Relaxed structures from a DFT study of P at the Σ5 (310)[001] symmetric tilt grain boundary in fcc Rh

They can include metastable forms and reference structures, such as a clean host or a free molecule. Learned potentials proposed many of the starting structures, and made any amorphous part.

A periodic cell (PRh152), relaxed in r2SCAN with the first 24 atoms held:
153
Lattice="7.6012 6.0093 0 -7.6012 6.0093 0 0 0 23.541" pbc="T T T"
Rh -1.9 2.79 0.584
Rh 1.9 2.79 0.584
Rh -1.9 8.799 0.584
Rh 1.9 8.799 0.584
Rh 0 0.885 0.99
Rh -3.801 6.894 0.99
Rh 0 6.894 0.99
Rh 3.801 6.894 0.99
Rh -5.701 5.105 1.767
Rh -1.9 5.105 1.767
Rh 1.9 5.105 1.767
Rh 5.701 5.105 1.767
Rh -1.9 2.1 21.774
Rh 1.9 2.1 21.774
Rh -1.9 8.109 21.774
Rh 1.9 8.109 21.774
Rh -3.8 3.89 22.551
Rh 0 3.889 22.551
Rh 3.8 3.89 22.551
Rh 0 9.899 22.551
Rh -5.701 5.795 22.957
Rh -1.9 5.795 22.957
Rh 1.9 5.794 22.957
Rh 5.701 5.795 22.957
Rh -3.799 3.307 2.257
Rh 0 3.305 2.263
Rh 3.799 3.307 2.257
Rh 0 9.316 2.255
Rh -1.9 1.51 2.845
Rh 1.902 1.51 2.845
Rh -1.9 7.519 2.847
Rh 1.901 7.519 2.846
Rh -3.8 5.708 3.472
Rh -0.001 5.706 3.477
Rh 3.798 5.709 3.472
Rh -0.002 11.72 3.469
Rh -1.901 3.904 4.103
Rh 1.899 3.903 4.104
Rh -1.905 9.916 4.095
Rh 1.903 9.915 4.094
Rh -0.001 2.11 4.675
Rh -3.803 8.123 4.673
Rh 0 8.126 4.664
Rh 3.802 8.124 4.673
Rh -5.7 6.334 5.247
Rh -1.903 6.332 5.25
Rh 1.9 6.332 5.25
Rh 5.697 6.334 5.248
Rh -0.001 10.547 5.846
Rh -3.801 4.527 5.874
Rh -0.002 4.523 5.873
Rh 3.797 4.526 5.874
Rh -1.898 2.719 6.496
Rh 1.892 2.719 6.496
Rh -1.902 8.733 6.477
Rh 1.896 8.734 6.476
Rh -0.005 0.929 7.071
Rh -3.81 6.941 7.061
Rh -0.004 6.939 7.056
Rh 3.802 6.942 7.06
Rh -5.712 5.147 7.638
Rh 5.706 5.147 7.638
Rh -1.898 5.145 7.651
Rh 1.892 5.145 7.651
Rh -0.003 9.363 8.236
Rh -3.791 3.344 8.266
Rh -0.003 3.343 8.286
Rh 3.785 3.343 8.266
Rh -1.888 1.528 8.903
Rh 1.877 1.528 8.904
Rh -1.909 7.548 8.855
Rh 1.9 7.549 8.855
Rh -3.817 5.744 9.452
Rh 3.81 5.743 9.451
Rh -0.003 5.755 9.459
Rh -0.004 11.741 9.505
Rh -1.904 3.943 10.026
Rh 1.894 3.942 10.025
Rh -1.918 9.949 9.979
Rh 1.91 9.951 9.979
Rh -3.808 8.162 10.689
Rh -0.003 8.244 10.706
Rh 3.802 8.162 10.69
Rh -0.004 2.116 10.772
Rh -5.686 6.243 11.194
Rh 5.678 6.244 11.194
Rh -1.986 6.286 11.155
Rh 1.981 6.285 11.155
Rh -0.004 4.653 12.104
Rh -1.951 9.219 12.349
Rh 1.944 9.22 12.348
Rh -2.021 3.062 12.357
Rh 2.014 3.062 12.356
P -0.004 6.893 12.495
Rh -3.802 5.082 12.788
Rh 3.79 5.079 12.788
Rh -0.007 11.113 12.757
Rh -5.694 6.832 13.581
Rh 5.682 6.832 13.581
Rh -1.999 6.88 13.587
Rh 1.991 6.879 13.585
Rh -0.004 2.641 14.022
Rh -3.806 8.685 14.114
Rh -0.004 8.707 14.067
Rh 3.796 8.685 14.114
Rh -1.884 4.447 14.605
Rh 1.873 4.447 14.608
Rh -1.897 10.46 14.657
Rh 1.888 10.46 14.657
Rh -0.004 0.256 15.278
Rh -3.822 6.262 15.312
Rh -0.003 6.27 15.284
Rh 3.815 6.262 15.312
Rh -1.885 2.079 15.896
Rh 1.881 2.078 15.897
Rh -1.903 8.089 15.93
Rh 1.9 8.089 15.93
Rh -0.003 3.88 16.447
Rh -3.794 3.882 16.481
Rh 3.79 3.883 16.483
Rh -0.003 9.884 16.502
Rh -1.899 5.67 17.042
Rh 1.891 5.669 17.044
Rh -5.721 5.668 17.072
Rh 5.714 5.668 17.072
Rh -0.004 1.479 17.675
Rh -3.81 7.482 17.674
Rh -0.002 7.486 17.685
Rh 3.806 7.482 17.673
Rh -1.9 3.288 18.289
Rh 1.896 3.288 18.289
Rh -1.913 9.302 18.3
Rh 1.91 9.301 18.299
Rh -3.8 5.084 18.871
Rh -0.004 5.079 18.863
Rh 3.794 5.085 18.872
Rh -0.003 11.096 18.884
Rh -5.704 6.882 19.447
Rh -1.909 6.879 19.442
Rh 1.9 6.879 19.441
Rh 5.697 6.881 19.449
Rh -0.003 2.682 20.068
Rh -3.807 8.691 20.069
Rh -0.002 8.686 20.062
Rh 3.802 8.69 20.069
Rh -1.9 4.499 20.696
Rh 1.899 4.499 20.696
Rh -1.902 10.507 20.701
Rh 1.901 10.508 20.7
Rh 0 0.287 21.283
Rh -3.801 6.298 21.285
Rh 0 6.295 21.276
Rh 3.799 6.3 21.286

A periodic cell (PRh151), relaxed in r2SCAN with the first 24 atoms held:
152
Lattice="7.6012 6.0093 0 -7.6012 6.0093 0 0 0 23.541" pbc="T T T"
Rh -1.9 2.79 0.584
Rh 1.9 2.79 0.584
Rh -1.9 8.799 0.584
Rh 1.9 8.799 0.584
Rh 0 0.885 0.99
Rh -3.801 6.894 0.99
Rh 0 6.894 0.99
Rh 3.801 6.894 0.99
Rh -5.701 5.105 1.767
Rh -1.9 5.105 1.767
Rh 1.9 5.105 1.767
Rh 5.701 5.105 1.767
Rh -1.9 2.1 21.774
Rh 1.9 2.1 21.774
Rh -1.9 8.109 21.774
Rh 1.9 8.109 21.774
Rh -3.8 3.89 22.551
Rh 0 3.889 22.551
Rh 3.8 3.89 22.551
Rh 0 9.899 22.551
Rh -5.701 5.795 22.957
Rh -1.9 5.795 22.957
Rh 1.9 5.794 22.957
Rh 5.701 5.795 22.957
Rh -3.801 3.3 2.271
Rh 0 3.301 2.271
Rh 3.8 3.297 2.275
Rh 0.002 9.306 2.275
Rh -1.9 1.507 2.858
Rh 1.901 1.505 2.858
Rh -1.899 7.516 2.86
Rh 1.903 7.514 2.858
Rh -3.8 5.699 3.488
Rh -0.003 5.7 3.489
Rh 3.798 5.699 3.49
Rh 0 11.709 3.488
Rh -1.902 3.897 4.119
Rh 1.895 3.897 4.12
Rh -1.901 9.909 4.122
Rh 1.903 9.906 4.12
Rh 0 2.102 4.695
Rh -3.803 8.111 4.698
Rh 0.001 8.11 4.698
Rh 3.799 8.111 4.695
Rh -5.697 6.322 5.272
Rh -1.902 6.319 5.278
Rh 1.894 6.322 5.274
Rh 5.699 6.324 5.269
Rh -3.801 4.512 5.905
Rh -0.004 4.512 5.905
Rh 3.791 4.514 5.896
Rh 0.004 10.523 5.895
Rh -1.903 2.707 6.522
Rh 1.899 2.698 6.527
Rh -1.904 8.714 6.51
Rh 1.895 8.708 6.527
Rh 0 0.918 7.095
Rh -3.799 6.917 7.109
Rh -0.01 6.916 7.11
Rh 3.791 6.927 7.095
Rh -5.701 5.125 7.672
Rh -1.904 5.118 7.691
Rh 1.891 5.124 7.675
Rh 5.696 5.126 7.66
Rh -3.803 3.324 8.315
Rh -0.006 3.326 8.316
Rh 3.804 3.313 8.3
Rh -0.012 9.323 8.299
Rh -1.905 1.508 8.92
Rh -5.687 7.513 8.94
Rh 1.874 7.512 8.94
Rh -1.906 7.511 8.962
Rh 3.805 5.718 9.494
Rh -0.012 11.727 9.494
Rh -3.796 5.705 9.61
Rh -0.018 5.706 9.616
Rh 1.92 3.903 10.018
Rh -1.905 9.937 10.005
Rh 1.871 9.912 10.015
Rh -1.908 3.936 10.066
Rh 0.003 2.11 10.776
Rh 3.791 8.12 10.776
Rh -3.78 8.099 10.911
Rh -0.023 8.107 10.909
P -1.908 6.226 10.973
Rh -5.753 6.228 11.197
Rh 1.944 6.228 11.197
Rh 5.697 6.236 11.196
Rh -1.902 3.146 12.378
Rh 1.902 3.204 12.358
Rh 1.896 9.215 12.357
Rh -1.902 9.353 12.358
Rh -3.829 5.056 12.674
Rh 0.023 5.052 12.678
Rh 3.781 5.146 12.779
Rh 0.007 11.156 12.779
Rh -1.903 6.883 13.145
Rh -5.697 6.91 13.544
Rh 1.889 6.911 13.543
Rh 5.697 6.882 13.563
Rh 0.004 2.686 14.043
Rh -3.787 8.719 14.016
Rh -0.017 8.72 14.017
Rh 3.791 8.697 14.042
Rh -5.687 4.5 14.611
Rh -1.903 4.519 14.568
Rh 1.88 4.5 14.613
Rh 5.697 4.504 14.657
Rh -3.77 6.314 15.187
Rh -0.035 6.314 15.188
Rh 0.009 0.305 15.264
Rh 3.788 6.314 15.264
Rh -1.902 8.095 15.82
Rh -1.901 2.119 15.877
Rh 1.917 2.108 15.871
Rh 1.884 8.118 15.872
Rh -3.795 3.911 16.439
Rh -0.008 3.912 16.44
Rh 3.793 3.901 16.442
Rh 0.006 9.912 16.442
Rh -5.69 5.699 17.023
Rh -1.903 5.699 17
Rh 1.885 5.698 17.024
Rh 5.698 5.703 17.037
Rh -3.794 7.5 17.632
Rh -0.01 7.501 17.632
Rh 0.002 1.504 17.652
Rh 3.795 7.514 17.652
Rh -1.901 3.312 18.272
Rh 1.898 3.307 18.269
Rh -1.901 9.311 18.252
Rh 1.901 9.316 18.269
Rh -3.799 5.099 18.846
Rh -0.005 5.099 18.845
Rh 3.791 5.101 18.84
Rh 0.007 11.111 18.84
Rh -5.7 6.897 19.425
Rh -1.903 6.894 19.419
Rh 1.894 6.896 19.425
Rh 5.697 6.898 19.428
Rh -3.802 8.697 20.047
Rh -0.002 8.698 20.048
Rh -0.001 2.693 20.057
Rh 3.798 8.701 20.057
Rh -5.7 4.506 20.684
Rh -1.9 4.507 20.686
Rh 1.899 4.508 20.683
Rh -1.901 10.512 20.667
Rh -0.001 0.291 21.267
Rh -3.801 6.303 21.269
Rh 0 6.303 21.269
Rh 3.8 6.299 21.267

A periodic cell (PRh152), relaxed in r2SCAN with the first 24 atoms held:
153
Lattice="7.6012 6.0093 0 -7.6012 6.0093 0 0 0 23.541" pbc="T T T"
Rh -1.9 2.79 0.584
Rh 1.9 2.79 0.584
Rh -1.9 8.799 0.584
Rh 1.9 8.799 0.584
Rh 0 0.885 0.99
Rh -3.801 6.894 0.99
Rh 0 6.894 0.99
Rh 3.801 6.894 0.99
Rh -5.701 5.105 1.767
Rh -1.9 5.105 1.767
Rh 1.9 5.105 1.767
Rh 5.701 5.105 1.767
Rh -1.9 2.1 21.774
Rh 1.9 2.1 21.774
Rh -1.9 8.109 21.774
Rh 1.9 8.109 21.774
Rh -3.8 3.89 22.551
Rh 0 3.889 22.551
Rh 3.8 3.89 22.551
Rh 0 9.899 22.551
Rh -5.701 5.795 22.957
Rh -1.9 5.795 22.957
Rh 1.9 5.794 22.957
Rh 5.701 5.795 22.957
Rh -3.801 3.296 2.253
Rh 0 3.292 2.258
Rh 3.802 3.296 2.254
Rh 0 9.305 2.258
Rh -5.7 7.504 2.841
Rh -1.902 7.509 2.839
Rh 1.904 7.509 2.839
Rh 5.702 7.504 2.843
Rh -3.803 5.687 3.473
Rh 0 5.702 3.45
Rh 3.802 5.687 3.471
Rh -0.001 11.692 3.475
Rh -1.905 3.878 4.089
Rh 1.904 3.877 4.089
Rh -1.901 9.888 4.098
Rh 1.9 9.889 4.098
Rh -0.001 2.077 4.67
Rh -3.799 8.092 4.666
Rh -0.001 8.096 4.668
Rh 3.798 8.091 4.666
Rh -1.895 6.3 5.231
Rh 1.894 6.3 5.229
Rh -5.702 6.298 5.251
Rh 5.7 6.298 5.252
Rh -0.002 4.505 5.809
Rh -3.806 4.485 5.866
Rh 3.802 4.484 5.866
Rh -0.001 10.494 5.877
Rh -1.913 2.676 6.463
Rh 1.906 2.677 6.462
Rh -1.9 8.677 6.486
Rh 1.894 8.676 6.486
Rh -3.784 6.88 7.038
Rh 3.776 6.881 7.038
Rh -0.003 0.874 7.051
Rh -0.005 6.881 7.058
Rh -5.705 5.079 7.64
Rh -1.896 5.09 7.62
Rh 1.889 5.091 7.62
Rh 5.698 5.077 7.639
Rh -0.003 3.378 8.21
Rh -3.802 3.273 8.256
Rh 3.794 3.272 8.256
Rh -0.002 9.261 8.261
Rh -5.635 7.455 8.892
Rh -1.907 7.461 8.898
Rh 1.898 7.46 8.897
Rh 5.626 7.453 8.89
Rh -3.776 5.669 9.445
Rh 3.771 5.668 9.444
Rh -0.003 5.698 9.506
Rh -0.004 11.62 9.531
P -0.005 1.937 9.885
Rh -1.93 3.88 10.001
Rh 1.924 3.882 10.001
Rh -1.918 9.847 9.967
Rh 1.91 9.846 9.966
Rh -3.798 8.094 10.796
Rh -0.001 8.095 10.778
Rh 3.795 8.094 10.795
Rh -5.564 6.068 11.218
Rh 5.559 6.069 11.219
Rh -1.906 6.194 11.195
Rh 1.902 6.194 11.195
Rh -0.003 1.49 11.985
Rh -1.932 3.28 12.382
Rh 1.924 3.279 12.382
Rh -1.918 9.238 12.356
Rh 1.912 9.239 12.357
Rh -0.005 5.175 12.784
Rh -0.006 11.05 12.81
Rh -3.792 5.148 12.853
Rh 3.782 5.15 12.851
Rh -5.641 6.947 13.564
Rh -1.906 6.929 13.552
Rh 1.897 6.93 13.552
Rh 5.634 6.946 13.565
Rh -0.003 8.719 14.048
Rh -3.796 8.739 14.078
Rh 3.789 8.741 14.078
Rh -0.002 2.819 14.15
Rh -5.706 4.521 14.653
Rh -1.903 4.538 14.678
Rh 1.897 4.537 14.678
Rh 5.698 4.521 14.652
Rh -0.002 0.334 15.27
Rh -3.79 6.333 15.297
Rh -0.002 6.33 15.286
Rh 3.784 6.335 15.297
Rh -1.904 2.137 15.919
Rh 1.901 2.137 15.92
Rh -1.897 8.141 15.898
Rh 1.895 8.141 15.899
Rh -3.806 3.929 16.487
Rh -0.003 3.927 16.526
Rh 3.803 3.929 16.486
Rh -0.002 9.935 16.47
Rh 5.701 5.718 17.049
Rh -5.708 5.718 17.05
Rh -1.89 5.716 17.076
Rh 1.885 5.716 17.075
Rh -0.003 1.511 17.679
Rh -3.799 7.524 17.676
Rh -0.002 7.527 17.677
Rh 3.795 7.524 17.676
Rh -1.903 3.322 18.307
Rh 1.902 3.323 18.306
Rh -1.901 9.331 18.292
Rh 1.899 9.331 18.292
Rh -3.804 5.114 18.872
Rh -0.002 5.122 18.897
Rh 3.799 5.113 18.872
Rh -0.002 11.117 18.867
Rh -5.704 6.903 19.443
Rh 1.898 6.909 19.45
Rh 5.697 6.902 19.442
Rh -1.904 6.907 19.45
Rh -0.002 2.699 20.072
Rh -3.802 8.71 20.072
Rh -0.001 8.711 20.07
Rh 3.798 8.711 20.071
Rh -5.701 4.511 20.696
Rh -1.902 4.513 20.702
Rh 1.901 4.514 20.702
Rh 5.701 4.511 20.696
Rh -0.001 0.297 21.279
Rh -3.802 6.31 21.284
Rh 0 6.313 21.293
Rh 3.801 6.309 21.284

A periodic cell (PRh151), relaxed in r2SCAN with the first 24 atoms held:
152
Lattice="7.6012 6.0093 0 -7.6012 6.0093 0 0 0 23.541" pbc="T T T"
Rh -1.9 2.79 0.584
Rh 1.9 2.79 0.584
Rh -1.9 8.799 0.584
Rh 1.9 8.799 0.584
Rh 0 0.885 0.99
Rh -3.801 6.894 0.99
Rh 0 6.894 0.99
Rh 3.801 6.894 0.99
Rh -5.701 5.105 1.767
Rh -1.9 5.105 1.767
Rh 1.9 5.105 1.767
Rh 5.701 5.105 1.767
Rh -1.9 2.1 21.774
Rh 1.9 2.1 21.774
Rh -1.9 8.109 21.774
Rh 1.9 8.109 21.774
Rh -3.8 3.89 22.551
Rh 0 3.889 22.551
Rh 3.8 3.89 22.551
Rh 0 9.899 22.551
Rh -5.701 5.795 22.957
Rh -1.9 5.795 22.957
Rh 1.9 5.794 22.957
Rh 5.701 5.795 22.957
Rh -3.801 3.294 2.269
Rh 0.001 3.292 2.268
Rh 3.801 3.293 2.27
Rh -0.001 9.301 2.272
Rh -5.699 7.505 2.858
Rh -1.899 7.504 2.858
Rh 1.901 7.504 2.856
Rh 5.703 7.507 2.864
Rh -3.802 5.686 3.487
Rh 0 5.685 3.488
Rh 3.801 5.685 3.491
Rh -0.001 11.693 3.491
Rh -1.901 3.881 4.112
Rh 1.903 3.88 4.114
Rh -1.902 9.887 4.121
Rh 1.896 9.888 4.114
Rh 0.005 2.082 4.692
Rh -3.799 8.091 4.699
Rh -0.002 8.091 4.699
Rh 3.794 8.092 4.693
Rh -5.698 6.293 5.272
Rh -1.902 6.3 5.273
Rh 1.896 6.294 5.272
Rh 5.7 6.298 5.266
Rh -3.801 4.485 5.889
Rh -0.003 4.486 5.888
Rh 3.799 4.48 5.901
Rh -0.004 10.489 5.902
Rh -1.904 2.67 6.51
Rh 1.896 2.669 6.506
Rh -1.904 8.677 6.529
Rh 1.899 8.679 6.507
Rh -0.001 0.875 7.085
Rh -3.803 6.892 7.099
Rh -0.006 6.893 7.099
Rh 3.793 6.884 7.086
Rh -5.705 5.078 7.666
Rh -1.903 5.087 7.662
Rh 1.897 5.079 7.666
Rh 5.697 5.085 7.685
Rh -3.803 3.267 8.287
Rh -0.004 3.268 8.286
Rh 3.827 3.281 8.383
Rh -0.035 9.292 8.388
Rh -5.697 7.476 8.926
Rh 1.886 7.477 8.927
Rh 5.698 7.456 8.936
Rh -1.905 7.481 8.968
Rh -3.806 5.663 9.498
Rh -0.003 5.663 9.498
Rh 3.764 5.692 9.492
Rh 0.03 11.702 9.493
P -1.908 9.835 9.796
Rh -1.904 3.849 9.985
Rh 1.863 3.859 10.014
Rh 1.93 9.867 10.015
Rh -0.032 2.035 10.839
Rh 3.831 8.043 10.837
Rh -3.838 8.025 10.859
Rh 0.034 8.02 10.86
Rh 5.698 5.968 11.133
Rh -1.905 6.146 11.189
Rh -5.693 6.182 11.19
Rh 1.888 6.18 11.19
Rh -1.901 9.394 12.079
Rh -1.904 3.272 12.349
Rh 1.879 3.262 12.364
Rh 1.915 9.271 12.364
Rh -3.807 5.158 12.779
Rh -0.005 5.158 12.779
Rh 3.75 5.173 12.789
Rh 0.041 11.181 12.789
Rh 5.697 6.948 13.471
Rh -5.701 6.953 13.529
Rh -1.903 6.989 13.489
Rh 1.892 6.954 13.528
Rh -0.011 2.746 14.034
Rh -3.771 8.77 13.967
Rh -0.036 8.772 13.969
Rh 3.805 8.755 14.035
Rh -5.7 4.543 14.628
Rh 1.893 4.544 14.627
Rh 5.698 4.542 14.586
Rh -1.903 4.553 14.623
Rh -0.008 0.343 15.234
Rh -3.791 6.368 15.233
Rh -0.014 6.368 15.233
Rh 3.804 6.352 15.234
Rh -1.902 2.147 15.859
Rh 1.913 2.153 15.861
Rh -1.902 8.162 15.854
Rh 1.888 8.161 15.863
Rh 3.805 3.939 16.435
Rh -0.008 9.948 16.435
Rh -3.802 3.941 16.451
Rh -0.001 3.941 16.451
Rh -5.701 5.732 17.021
Rh -1.903 5.732 17.026
Rh 1.895 5.731 17.021
Rh 5.698 5.73 17.013
Rh 0.005 1.527 17.637
Rh -3.8 7.537 17.644
Rh -0.005 7.538 17.644
Rh 3.792 7.536 17.638
Rh -1.901 3.328 18.268
Rh 1.902 3.333 18.27
Rh -1.901 9.342 18.267
Rh 1.896 9.342 18.27
Rh -3.803 5.12 18.848
Rh -0.001 5.12 18.848
Rh 3.797 5.12 18.844
Rh -0.001 11.13 18.843
Rh -5.702 6.914 19.422
Rh -1.903 6.914 19.424
Rh 1.895 6.913 19.422
Rh 5.698 6.912 19.412
Rh -0.001 2.704 20.054
Rh -3.801 8.715 20.055
Rh -0.002 8.715 20.055
Rh 3.798 8.714 20.054
Rh -5.701 4.517 20.683
Rh -1.9 4.516 20.681
Rh 1.9 4.516 20.684
Rh 5.701 4.517 20.681
Rh -0.001 0.299 21.265
Rh -3.801 6.311 21.27
Rh 0 6.31 21.27
Rh 3.801 6.309 21.265

A periodic cell (PRh152), relaxed in r2SCAN with the first 24 atoms held:
153
Lattice="7.6012 6.0093 0 -7.6012 6.0093 0 0 0 23.541" pbc="T T T"
Rh -1.9 2.79 0.584
Rh 1.9 2.79 0.584
Rh -1.9 8.799 0.584
Rh 1.9 8.799 0.584
Rh 0 0.885 0.99
Rh -3.801 6.894 0.99
Rh 0 6.894 0.99
Rh 3.801 6.894 0.99
Rh -5.701 5.105 1.767
Rh -1.9 5.105 1.767
Rh 1.9 5.105 1.767
Rh 5.701 5.105 1.767
Rh -1.9 2.1 21.774
Rh 1.9 2.1 21.774
Rh -1.9 8.109 21.774
Rh 1.9 8.109 21.774
Rh -3.8 3.89 22.551
Rh 0 3.889 22.551
Rh 3.8 3.89 22.551
Rh 0 9.899 22.551
Rh -5.701 5.795 22.957
Rh -1.9 5.795 22.957
Rh 1.9 5.794 22.957
Rh 5.701 5.795 22.957
Rh -3.8 3.304 2.25
Rh 0 3.302 2.258
Rh 3.801 3.304 2.252
Rh 0 9.31 2.259
Rh -1.898 1.504 2.843
Rh 1.9 1.504 2.842
Rh -1.903 7.516 2.841
Rh 1.905 7.516 2.841
Rh -3.803 5.701 3.47
Rh -0.001 5.708 3.464
Rh 3.802 5.701 3.47
Rh -0.001 11.707 3.474
Rh -1.901 3.897 4.095
Rh 1.899 3.896 4.094
Rh -1.902 9.903 4.096
Rh 1.9 9.904 4.097
Rh -0.001 2.101 4.664
Rh -3.808 8.116 4.668
Rh 0 8.11 4.662
Rh 3.807 8.117 4.668
Rh -5.705 6.321 5.245
Rh -1.909 6.327 5.24
Rh 1.906 6.326 5.239
Rh 5.702 6.321 5.245
Rh -0.002 4.523 5.846
Rh -3.809 4.513 5.863
Rh 3.805 4.514 5.863
Rh -0.002 10.518 5.869
Rh -1.896 2.709 6.484
Rh 1.891 2.709 6.484
Rh -1.897 8.71 6.48
Rh 1.892 8.709 6.479
Rh -3.814 6.93 7.046
Rh 3.807 6.931 7.048
Rh -0.004 0.93 7.07
Rh -0.005 6.917 7.056
Rh -5.716 5.131 7.642
Rh -1.894 5.129 7.613
Rh 1.887 5.13 7.611
Rh 5.709 5.13 7.642
Rh -3.816 3.315 8.241
Rh 3.81 3.314 8.24
Rh -0.004 3.352 8.239
Rh -0.003 9.298 8.27
Rh -1.886 1.54 8.905
Rh 1.877 1.54 8.906
Rh -1.888 7.495 8.883
Rh 1.88 7.495 8.884
Rh 3.794 5.748 9.39
Rh -3.801 5.75 9.392
Rh -0.003 11.703 9.421
Rh -0.003 5.711 9.516
Rh -2.039 3.968 9.977
Rh 2.029 3.968 9.973
Rh -1.916 9.872 9.969
Rh 1.908 9.872 9.968
Rh -3.79 8.127 10.727
Rh 3.785 8.125 10.727
Rh -0.004 2.722 10.793
Rh -0.002 8.127 10.771
Rh -5.501 6.098 11.213
Rh 5.492 6.098 11.214
Rh -1.943 6.233 11.189
Rh 1.938 6.231 11.189
P -0.006 0.705 11.526
Rh -1.988 3.235 12.378
Rh 1.982 3.237 12.376
Rh -1.92 9.2 12.361
Rh 1.914 9.201 12.361
Rh -0.007 5.101 12.73
Rh -3.785 5.091 12.875
Rh 3.773 5.092 12.876
Rh -0.004 11.041 12.937
Rh -5.68 6.91 13.588
Rh -1.899 6.883 13.561
Rh 1.889 6.883 13.56
Rh 5.672 6.908 13.589
Rh -0.003 2.711 14.049
Rh -0.003 8.637 14.074
Rh -3.79 8.692 14.095
Rh 3.782 8.691 14.094
Rh -1.895 4.482 14.665
Rh 1.886 4.482 14.665
Rh -1.908 10.483 14.671
Rh 1.9 10.483 14.671
Rh -0.003 0.314 15.302
Rh -3.792 6.301 15.297
Rh -0.003 6.273 15.282
Rh 3.788 6.301 15.296
Rh -1.897 2.104 15.914
Rh 1.895 2.105 15.914
Rh -1.891 8.099 15.911
Rh 1.889 8.098 15.912
Rh -3.803 3.892 16.489
Rh -0.002 3.89 16.487
Rh 3.8 3.892 16.489
Rh -0.002 9.903 16.479
Rh -5.704 5.689 17.061
Rh -1.901 5.681 17.065
Rh 1.897 5.681 17.064
Rh 5.697 5.69 17.061
Rh -0.002 1.492 17.687
Rh -3.802 7.499 17.679
Rh -0.002 7.494 17.679
Rh 3.798 7.498 17.679
Rh -1.901 3.298 18.306
Rh 1.898 3.298 18.306
Rh -1.902 9.307 18.297
Rh 1.899 9.307 18.297
Rh -3.803 5.092 18.873
Rh -0.002 5.091 18.875
Rh 3.799 5.091 18.873
Rh -0.002 11.098 18.872
Rh -5.704 6.887 19.447
Rh -1.905 6.888 19.447
Rh 1.899 6.888 19.446
Rh 5.698 6.887 19.448
Rh -0.002 2.688 20.076
Rh -3.802 8.696 20.073
Rh -0.002 8.694 20.068
Rh 3.799 8.697 20.073
Rh -1.901 4.504 20.701
Rh 1.901 4.504 20.701
Rh -1.9 10.511 20.698
Rh 1.9 10.512 20.698
Rh 0 0.29 21.28
Rh -3.802 6.302 21.286
Rh 0 6.301 21.283
Rh 3.801 6.302 21.285
